Relaxed structures from a DFT study of the etch step (*O)SiF3 + HF(g) + HF(g) → *OH + HF(g) + SiF4(g) (HF breaking the last Si-O back bond, with a second HF as the proton's relay; once the site has reacted with 1 HF) on amorphous SiO2 with 4.1 F per nm²

They can include metastable forms, forms that only their symmetry keeps from distorting, and reference structures, such as a clean host or a free molecule. Many lattices were held, and may come from another functional. Learned potentials proposed many of the starting structures, and made any amorphous part.

A slab (9 F, 9 H, 54 O and 29 Si atoms), relaxed in r2SCAN+rVV10 with the first 34 atoms held:
101
Lattice="12.0481 0 0 -0.1842 12.0409 0 0 0 25" pbc="T T F"
H 6.495 8.504 6
H 1.397 2.37 6.221
H 5.891 4.253 6.189
H 11.44 11.547 6.235
O 0.269 11.591 6.618
O 0.771 2.226 6.933
O 8.161 3.645 7.092
H 10.633 4.226 7.212
Si 6.606 3.958 7.436
Si 6.571 8.685 7.449
Si 0.771 0.764 7.654
O 7.192 10.182 7.744
H 2.94 4.14 7.884
Si 9.444 3.98 8.027
O 5.941 2.668 8.148
O 7.549 7.546 8.092
O 5.076 8.57 8.086
O 2.237 0.405 8.21
O 6.488 5.182 8.481
O 9.145 0.083 8.704
O 11.695 0.874 8.784
O 9.067 5.368 8.81
O 3.884 10.753 8.875
O 9.703 2.679 8.951
Si 7.654 6.183 8.968
Si 7.948 10.878 9.001
Si 3.326 0.06 9.347
Si 10.2 1.178 9.301
Si 4.285 9.267 9.312
O 8.806 9.659 9.647
O 2.968 8.441 9.835
O 6.863 11.426 10.101
O 5.329 9.28 10.562
O 2.308 11.819 10.685
Si 3.01 4.297 9.332
O 2.986 5.891 9.48
O 4.47 1.166 9.661
Si 5.357 2.519 9.659
O 4.385 3.754 9.989
O 1.81 3.574 10.151
O 7.289 6.435 10.513
Si 2.835 7.028 10.587
O 6.542 2.622 10.778
O 10.348 1.104 10.903
Si 9.184 9.453 11.221
O 1.385 6.797 11.297
O 11.732 3.299 11.548
O 10.661 9.99 11.54
O 4.118 7.038 11.592
Si 1.304 3.312 11.671
O 9.012 7.921 11.664
Si 7.117 11.491 11.709
O 9.055 3.2 11.767
Si 10.468 2.372 11.911
Si 4.99 8.385 11.92
Si 7.619 2.448 11.968
Si 7.675 7.042 11.961
Si 1.999 0.274 12.139
O 7.969 0.873 12.057
O 8.15 10.336 12.094
O 1.932 1.908 12.221
O 0.333 11.756 12.379
O 6.421 7.934 12.513
O 1.709 4.578 12.636
O 5.873 11.369 12.747
Si 1.183 6.12 12.767
O 4.038 9.267 12.885
Si 11.4 10.576 12.851
H 8.661 5.305 13.064
O 7.936 5.939 13.099
O 2.775 11.623 13.249
O 10.744 1.819 13.389
O 0.181 9.317 13.443
O 7.116 2.835 13.464
O 11.739 6.102 13.453
O 1.966 7.195 13.715
O 10.363 11.267 13.91
Si 3.388 10.292 13.955
F 8.919 8.74 14.308
Si 1.182 8.468 14.398
Si 5.906 11.413 14.387
Si 10.282 0.729 14.471
F 9.513 3.993 14.693
Si 7.391 1.938 14.787
O 6.19 0.879 14.93
O 8.755 1.085 14.869
O 2.305 9.514 14.879
F 7.128 10.579 14.921
Si 11.47 6.411 15.043
O 4.555 10.775 14.952
O 9.91 6.621 15.357
H 9.344 4.417 15.523
O 0.232 7.75 15.506
Si 8.866 7.817 15.573
F 11.15 0.899 15.77
F 7.424 7.261 15.783
F -0.079 5.182 15.884
F 7.26 2.886 16.056
F 9.251 8.68 16.821
H 8.056 4.098 16.968
F 8.758 4.713 17.043

A slab (9 F, 9 H, 54 O and 29 Si atoms), relaxed in r2SCAN+rVV10 with the first 34 atoms held:
101
Lattice="12.0481 0 0 -0.1842 12.0409 0 0 0 25" pbc="T T F"
H 6.495 8.504 6
H 1.397 2.37 6.221
H 5.891 4.253 6.189
H 11.44 11.547 6.235
O 0.269 11.591 6.618
O 0.771 2.226 6.933
O 8.161 3.645 7.092
H 10.633 4.226 7.212
Si 6.606 3.958 7.436
Si 6.571 8.685 7.449
Si 0.771 0.764 7.654
O 7.192 10.182 7.744
H 2.94 4.14 7.884
Si 9.444 3.98 8.027
O 5.941 2.668 8.148
O 7.549 7.546 8.092
O 5.076 8.57 8.086
O 2.237 0.405 8.21
O 6.488 5.182 8.481
O 9.145 0.083 8.704
O 11.695 0.874 8.784
O 9.067 5.368 8.81
O 3.884 10.753 8.875
O 9.703 2.679 8.951
Si 7.654 6.183 8.968
Si 7.948 10.878 9.001
Si 3.326 0.06 9.347
Si 10.2 1.178 9.301
Si 4.285 9.267 9.312
O 8.806 9.659 9.647
O 2.968 8.441 9.835
O 6.863 11.426 10.101
O 5.329 9.28 10.562
O 2.308 11.819 10.685
Si 3.02 4.292 9.324
O 3.018 5.888 9.455
O 4.474 1.163 9.662
Si 5.361 2.516 9.66
O 4.388 3.749 9.993
O 1.814 3.561 10.127
O 7.302 6.465 10.511
Si 2.848 7.019 10.564
O 6.545 2.628 10.779
O 10.354 1.094 10.904
O 1.39 6.779 11.242
Si 9.163 9.469 11.229
O 10.641 10.023 11.511
O 11.76 3.273 11.551
O 4.114 7.035 11.589
O 9.071 3.197 11.719
Si 1.33 3.298 11.653
O 9.01 7.956 11.742
Si 7.1 11.509 11.711
Si 10.472 2.374 11.898
Si 4.983 8.383 11.921
Si 7.639 2.47 11.955
Si 7.686 7.036 11.973
Si 1.984 0.271 12.132
O 7.962 0.886 12.061
O 8.124 10.346 12.107
O 1.967 1.904 12.216
O 0.292 11.811 12.347
O 6.412 7.923 12.508
O 1.761 4.568 12.597
Si 1.189 6.095 12.703
O 5.84 11.409 12.739
Si 11.387 10.605 12.814
O 4.035 9.261 12.896
O 7.986 5.835 12.989
O 11.727 6.031 13.32
O 2.704 11.574 13.252
O 10.69 1.867 13.411
O 0.188 9.357 13.388
O 7.163 2.86 13.463
H 8.657 5.938 13.684
O 1.92 7.18 13.68
O 10.335 11.275 13.876
Si 3.337 10.256 13.966
Si 1.108 8.438 14.359
Si 5.835 11.461 14.376
Si 10.258 0.726 14.459
Si 7.383 1.949 14.78
F 8.085 8.208 14.773
O 6.152 0.926 14.929
O 8.735 1.076 14.882
Si 11.462 6.259 14.922
O 2.26 9.45 14.881
F 7.054 10.622 14.927
O 4.486 10.824 14.947
O 9.879 6.123 15.167
F 5.561 8.104 15.321
O 0.062 7.697 15.369
F 0.169 5.132 15.734
F 11.14 0.88 15.752
Si 7.008 7.781 15.818
H 9.581 5.598 15.937
F 7.347 2.948 16.018
F 7.1 6.234 16.049
H 8.392 4.008 16.853
F 9.107 4.53 17.162
F 7.272 8.51 17.171

A slab (9 F, 9 H, 54 O and 29 Si atoms), relaxed in r2SCAN+rVV10 with the first 34 atoms held:
101
Lattice="12.0481 0 0 -0.1842 12.0409 0 0 0 25" pbc="T T F"
H 6.495 8.504 6
H 1.397 2.37 6.221
H 5.891 4.253 6.189
H 11.44 11.547 6.235
O 0.269 11.591 6.618
O 0.771 2.226 6.933
O 8.161 3.645 7.092
H 10.633 4.226 7.212
Si 6.606 3.958 7.436
Si 6.571 8.685 7.449
Si 0.771 0.764 7.654
O 7.192 10.182 7.744
H 2.94 4.14 7.884
Si 9.444 3.98 8.027
O 5.941 2.668 8.148
O 7.549 7.546 8.092
O 5.076 8.57 8.086
O 2.237 0.405 8.21
O 6.488 5.182 8.481
O 9.145 0.083 8.704
O 11.695 0.874 8.784
O 9.067 5.368 8.81
O 3.884 10.753 8.875
O 9.703 2.679 8.951
Si 7.654 6.183 8.968
Si 7.948 10.878 9.001
Si 3.326 0.06 9.347
Si 10.2 1.178 9.301
Si 4.285 9.267 9.312
O 8.806 9.659 9.647
O 2.968 8.441 9.835
O 6.863 11.426 10.101
O 5.329 9.28 10.562
O 2.308 11.819 10.685
Si 3.011 4.297 9.332
O 2.986 5.89 9.481
O 4.469 1.166 9.662
Si 5.358 2.518 9.659
O 4.386 3.754 9.989
O 1.812 3.573 10.153
O 7.288 6.435 10.513
Si 2.836 7.028 10.587
O 6.544 2.622 10.777
O 10.348 1.102 10.902
Si 9.184 9.453 11.221
O 1.387 6.799 11.3
O 11.733 3.298 11.548
O 10.662 9.987 11.542
O 4.118 7.038 11.592
Si 1.304 3.312 11.672
O 9.012 7.92 11.662
Si 7.118 11.491 11.709
O 9.056 3.2 11.766
Si 10.469 2.371 11.911
Si 4.991 8.385 11.92
Si 7.62 2.448 11.967
Si 7.676 7.042 11.961
Si 1.998 0.273 12.139
O 7.97 0.874 12.057
O 8.151 10.337 12.094
O 1.932 1.908 12.223
O 0.333 11.756 12.38
O 6.422 7.934 12.513
O 1.709 4.578 12.638
O 5.873 11.369 12.747
Si 1.184 6.12 12.769
O 4.038 9.265 12.886
Si 11.4 10.575 12.852
H 8.662 5.303 13.059
O 7.938 5.939 13.098
O 2.774 11.621 13.25
O 10.745 1.817 13.388
O 0.183 9.318 13.445
O 7.117 2.837 13.463
O 11.738 6.104 13.454
O 1.968 7.194 13.719
O 10.363 11.265 13.912
Si 3.389 10.291 13.955
F 8.885 8.714 14.304
Si 1.183 8.468 14.4
Si 5.907 11.415 14.387
Si 10.281 0.728 14.471
F 9.517 3.983 14.701
Si 7.391 1.942 14.787
O 6.191 0.881 14.93
O 8.754 1.087 14.869
O 2.307 9.513 14.881
F 7.129 10.581 14.921
Si 11.47 6.411 15.045
O 4.556 10.776 14.952
O 9.91 6.616 15.363
H 9.369 4.394 15.541
O 0.232 7.75 15.507
Si 8.847 7.797 15.574
F 11.149 0.9 15.77
F 7.415 7.219 15.793
F -0.08 5.18 15.883
F 7.261 2.894 16.052
F 9.218 8.674 16.816
H 8.083 4.077 16.991
F 8.797 4.678 17.075

A slab (9 F, 9 H, 54 O and 29 Si atoms), relaxed in r2SCAN+rVV10 with the first 34 atoms held:
101
Lattice="12.0481 0 0 -0.1842 12.0409 0 0 0 25" pbc="T T F"
H 6.495 8.504 6
H 1.397 2.37 6.221
H 5.891 4.253 6.189
H 11.44 11.547 6.235
O 0.269 11.591 6.618
O 0.771 2.226 6.933
O 8.161 3.645 7.092
H 10.633 4.226 7.212
Si 6.606 3.958 7.436
Si 6.571 8.685 7.449
Si 0.771 0.764 7.654
O 7.192 10.182 7.744
H 2.94 4.14 7.884
Si 9.444 3.98 8.027
O 5.941 2.668 8.148
O 7.549 7.546 8.092
O 5.076 8.57 8.086
O 2.237 0.405 8.21
O 6.488 5.182 8.481
O 9.145 0.083 8.704
O 11.695 0.874 8.784
O 9.067 5.368 8.81
O 3.884 10.753 8.875
O 9.703 2.679 8.951
Si 7.654 6.183 8.968
Si 7.948 10.878 9.001
Si 3.326 0.06 9.347
Si 10.2 1.178 9.301
Si 4.285 9.267 9.312
O 8.806 9.659 9.647
O 2.968 8.441 9.835
O 6.863 11.426 10.101
O 5.329 9.28 10.562
O 2.308 11.819 10.685
Si 3.01 4.299 9.331
O 2.987 5.893 9.475
O 4.468 1.167 9.661
Si 5.356 2.519 9.659
O 4.384 3.755 9.988
O 1.81 3.583 10.155
O 7.296 6.483 10.502
Si 2.831 7.028 10.584
O 6.538 2.621 10.779
O 10.348 1.101 10.903
Si 9.173 9.449 11.228
O 1.38 6.801 11.29
O 11.727 3.3 11.539
O 10.661 9.974 11.523
O 4.109 7.038 11.594
Si 1.296 3.32 11.672
Si 7.113 11.497 11.706
O 9.051 3.197 11.757
O 8.992 7.938 11.756
Si 10.463 2.374 11.907
Si 4.977 8.389 11.919
Si 7.617 2.451 11.967
Si 7.649 7.037 11.98
Si 1.998 0.282 12.136
O 7.968 0.876 12.059
O 8.147 10.344 12.099
O 1.929 1.917 12.221
O 0.331 11.763 12.359
O 6.4 7.939 12.524
O 1.687 4.587 12.643
O 5.853 11.381 12.725
Si 1.17 6.134 12.762
Si 11.403 10.577 12.825
O 4.014 9.275 12.87
H 8.629 5.32 13.131
O 7.841 5.87 13.055
O 2.766 11.635 13.256
O 10.741 1.833 13.391
O 11.716 6.139 13.425
O 0.19 9.328 13.427
O 7.112 2.826 13.467
O 1.96 7.202 13.711
O 10.348 11.269 13.861
Si 3.382 10.298 13.951
Si 1.183 8.479 14.393
Si 5.908 11.401 14.364
Si 10.284 0.719 14.453
F 9.482 4.152 14.558
Si 7.392 1.922 14.781
F 7.147 10.561 14.842
O 6.199 0.857 14.934
O 8.765 1.089 14.87
O 2.304 9.521 14.881
O 4.562 10.764 14.941
Si 11.371 6.509 14.983
O 9.819 6.901 15.145
H 9.168 4.607 15.329
O 0.227 7.767 15.497
F 7.438 7.792 15.606
F 11.163 0.86 15.748
F 9.435 9.382 15.785
F 11.69 5.27 15.894
F 7.271 2.878 16.048
Si 8.936 7.917 16.025
H 7.791 4.335 16.686
F 8.399 5.051 16.693
F 9.078 7.625 17.556

A slab (9 F, 9 H, 54 O and 29 Si atoms), relaxed in r2SCAN+rVV10 with the first 34 atoms held:
101
Lattice="12.0481 0 0 -0.1842 12.0409 0 0 0 25" pbc="T T F"
H 6.495 8.504 6
H 1.397 2.37 6.221
H 5.891 4.253 6.189
H 11.44 11.547 6.235
O 0.269 11.591 6.618
O 0.771 2.226 6.933
O 8.161 3.645 7.092
H 10.633 4.226 7.212
Si 6.606 3.958 7.436
Si 6.571 8.685 7.449
Si 0.771 0.764 7.654
O 7.192 10.182 7.744
H 2.94 4.14 7.884
Si 9.444 3.98 8.027
O 5.941 2.668 8.148
O 7.549 7.546 8.092
O 5.076 8.57 8.086
O 2.237 0.405 8.21
O 6.488 5.182 8.481
O 9.145 0.083 8.704
O 11.695 0.874 8.784
O 9.067 5.368 8.81
O 3.884 10.753 8.875
O 9.703 2.679 8.951
Si 7.654 6.183 8.968
Si 7.948 10.878 9.001
Si 3.326 0.06 9.347
Si 10.2 1.178 9.301
Si 4.285 9.267 9.312
O 8.806 9.659 9.647
O 2.968 8.441 9.835
O 6.863 11.426 10.101
O 5.329 9.28 10.562
O 2.308 11.819 10.685
Si 3.011 4.297 9.33
O 2.985 5.891 9.477
O 4.469 1.167 9.663
Si 5.356 2.521 9.658
O 4.387 3.758 9.989
O 1.815 3.567 10.147
O 7.282 6.455 10.509
Si 2.83 7.028 10.584
O 6.538 2.632 10.78
O 10.344 1.084 10.901
Si 9.181 9.465 11.225
O 1.381 6.799 11.291
O 11.745 3.276 11.543
O 10.66 9.998 11.535
O 4.111 7.037 11.592
O 9.068 3.183 11.716
Si 1.312 3.308 11.668
O 9.007 7.942 11.697
Si 7.105 11.494 11.709
Si 10.471 2.362 11.901
Si 4.983 8.386 11.921
Si 7.635 2.461 11.952
Si 7.68 7.049 11.96
Si 1.995 0.276 12.137
O 7.934 0.882 12.084
O 8.15 10.351 12.1
O 1.951 1.91 12.224
O 0.321 11.777 12.373
O 6.407 7.916 12.518
O 1.718 4.579 12.626
O 5.847 11.355 12.726
Si 1.177 6.117 12.759
Si 11.398 10.588 12.845
O 4.034 9.26 12.895
O 8.124 5.931 13.026
O 2.756 11.611 13.25
O 10.723 1.809 13.383
H 7.528 5.257 13.367
O 11.736 6.09 13.439
O 0.195 9.335 13.428
O 7.171 2.915 13.455
O 1.957 7.194 13.712
O 10.352 11.259 13.909
Si 3.378 10.288 13.961
Si 1.169 8.467 14.392
Si 5.885 11.448 14.363
Si 10.26 0.724 14.468
F 8.611 8.487 14.49
O 6.161 0.937 14.845
Si 7.395 1.97 14.767
O 8.728 1.072 14.862
O 2.303 9.501 14.887
F 7.116 10.643 14.916
O 4.545 10.801 14.947
F 9.638 3.757 14.981
Si 11.489 6.373 15.034
O 9.938 6.47 15.416
O 0.193 7.753 15.48
Si 8.683 7.427 15.642
F 7.354 6.596 15.695
F 11.123 0.891 15.77
H 9.542 4.174 15.82
F 0.051 5.174 15.849
F 7.234 2.91 16.04
F 8.812 8.195 16.999
H 8.068 4.03 17.115
F 8.822 4.552 17.302

A slab (9 F, 9 H, 54 O and 29 Si atoms), relaxed in r2SCAN+rVV10 with the first 34 atoms held:
101
Lattice="12.0481 0 0 -0.1842 12.0409 0 0 0 25" pbc="T T F"
H 6.495 8.504 6
H 1.397 2.37 6.221
H 5.891 4.253 6.189
H 11.44 11.547 6.235
O 0.269 11.591 6.618
O 0.771 2.226 6.933
O 8.161 3.645 7.092
H 10.633 4.226 7.212
Si 6.606 3.958 7.436
Si 6.571 8.685 7.449
Si 0.771 0.764 7.654
O 7.192 10.182 7.744
H 2.94 4.14 7.884
Si 9.444 3.98 8.027
O 5.941 2.668 8.148
O 7.549 7.546 8.092
O 5.076 8.57 8.086
O 2.237 0.405 8.21
O 6.488 5.182 8.481
O 9.145 0.083 8.704
O 11.695 0.874 8.784
O 9.067 5.368 8.81
O 3.884 10.753 8.875
O 9.703 2.679 8.951
Si 7.654 6.183 8.968
Si 7.948 10.878 9.001
Si 3.326 0.06 9.347
Si 10.2 1.178 9.301
Si 4.285 9.267 9.312
O 8.806 9.659 9.647
O 2.968 8.441 9.835
O 6.863 11.426 10.101
O 5.329 9.28 10.562
O 2.308 11.819 10.685
Si 3.017 4.293 9.33
O 3.004 5.888 9.471
O 4.471 1.164 9.662
Si 5.362 2.515 9.661
O 4.388 3.749 9.992
O 1.813 3.57 10.145
O 7.282 6.458 10.502
Si 2.846 7.024 10.577
O 6.546 2.621 10.782
O 10.355 1.109 10.905
Si 9.173 9.458 11.225
O 1.391 6.787 11.272
O 10.653 9.995 11.53
O 11.742 3.294 11.559
O 4.119 7.038 11.592
Si 1.315 3.304 11.666
O 9.008 7.929 11.683
Si 7.112 11.498 11.712
O 9.06 3.215 11.76
Si 10.468 2.375 11.913
Si 4.991 8.386 11.924
O 7.988 0.875 12.041
Si 7.625 2.445 11.972
Si 7.669 7.046 11.957
Si 1.992 0.267 12.138
O 8.134 10.333 12.099
O 1.941 1.903 12.222
O 0.315 11.774 12.367
O 6.418 7.925 12.523
O 1.729 4.571 12.626
Si 1.186 6.108 12.735
O 5.861 11.406 12.745
H 8.608 5.205 12.806
Si 11.385 10.59 12.839
O 4.038 9.262 12.892
O 7.959 5.883 13.03
O 2.744 11.599 13.253
O 10.706 1.862 13.417
O 11.725 6.062 13.383
O 0.17 9.335 13.438
O 7.154 2.843 13.469
O 1.936 7.187 13.703
O 10.333 11.279 13.879
Si 3.375 10.278 13.964
Si 1.151 8.459 14.386
Si 5.888 11.449 14.391
Si 10.253 0.728 14.474
F 8.75 8.542 14.477
Si 7.382 1.968 14.825
O 6.166 0.915 14.937
O 8.732 1.076 14.871
O 2.292 9.483 14.88
F 7.113 10.612 14.908
O 4.539 10.791 14.948
Si 11.432 6.368 14.964
O 9.871 6.402 15.272
O 0.16 7.711 15.451
Si 8.721 7.473 15.636
F 7.295 6.854 15.699
F 11.159 0.861 15.751
F -0.038 5.118 15.778
F 7.332 2.961 16.032
H 10.855 3.881 16.219
F 10.02 3.462 16.283
F 9.055 8.227 16.962
H 8.993 4.603 17.171
F 8.742 5.388 17.613

A slab (4 F, 8 H, 54 O and 28 Si atoms), relaxed in r2SCAN+rVV10 with the first 34 atoms held:
94
Lattice="12.0481 0 0 -0.1842 12.0409 0 0 0 25" pbc="T T F"
H 6.495 8.504 6
H 1.397 2.37 6.221
H 5.891 4.253 6.189
H 11.44 11.547 6.235
O 0.269 11.591 6.618
O 0.771 2.226 6.933
O 8.161 3.645 7.092
H 10.633 4.226 7.212
Si 6.606 3.958 7.436
Si 6.571 8.685 7.449
Si 0.771 0.764 7.654
O 7.192 10.182 7.744
H 2.94 4.14 7.884
Si 9.444 3.98 8.027
O 5.941 2.668 8.148
O 7.549 7.546 8.092
O 5.076 8.57 8.086
O 2.237 0.405 8.21
O 6.488 5.182 8.481
O 9.145 0.083 8.704
O 11.695 0.874 8.784
O 9.067 5.368 8.81
O 3.884 10.753 8.875
O 9.703 2.679 8.951
Si 7.654 6.183 8.968
Si 7.948 10.878 9.001
Si 3.326 0.06 9.347
Si 10.2 1.178 9.301
Si 4.285 9.267 9.312
O 8.806 9.659 9.647
O 2.968 8.441 9.835
O 6.863 11.426 10.101
O 5.329 9.28 10.562
O 2.308 11.819 10.685
Si 3.017 4.296 9.329
O 3 5.891 9.474
O 4.47 1.166 9.663
Si 5.363 2.518 9.664
O 4.388 3.753 9.99
O 1.815 3.578 10.149
O 7.277 6.485 10.499
Si 2.845 7.026 10.581
O 6.539 2.628 10.789
O 10.356 1.087 10.902
Si 9.172 9.464 11.226
O 1.395 6.798 11.286
O 11.743 3.275 11.546
O 10.659 9.996 11.507
O 4.12 7.039 11.595
O 9.067 3.188 11.742
Si 1.311 3.306 11.667
O 8.998 7.953 11.744
Si 7.111 11.505 11.709
Si 10.466 2.363 11.903
Si 4.986 8.391 11.922
O 7.97 0.881 12.049
Si 7.63 2.461 11.974
Si 7.663 7.042 11.962
Si 1.998 0.28 12.135
O 8.149 10.355 12.103
O 1.957 1.913 12.224
O 0.315 11.795 12.35
O 6.414 7.949 12.524
O 1.703 4.574 12.636
Si 1.169 6.112 12.742
O 5.859 11.387 12.741
Si 11.41 10.587 12.805
O 7.95 5.811 12.944
O 4.021 9.263 12.887
O 2.739 11.605 13.26
O 10.721 1.837 13.403
O 11.696 6.1 13.353
O 0.224 9.339 13.369
O 7.152 2.823 13.482
H 8.531 5.986 13.702
O 1.927 7.169 13.731
O 10.364 11.243 13.878
Si 3.367 10.28 13.962
Si 1.149 8.464 14.373
Si 5.898 11.414 14.382
Si 10.281 0.701 14.453
Si 7.408 1.932 14.816
O 8.76 1.042 14.863
Si 11.298 6.481 14.888
O 9.698 6.75 14.898
O 2.288 9.484 14.887
F 7.114 10.54 14.876
O 4.541 10.777 14.947
O 6.204 0.867 14.959
O 0.1 7.772 15.418
F 11.169 0.849 15.744
H 9.287 7.087 15.699
F 11.634 5.266 15.832
F 7.397 2.917 16.036
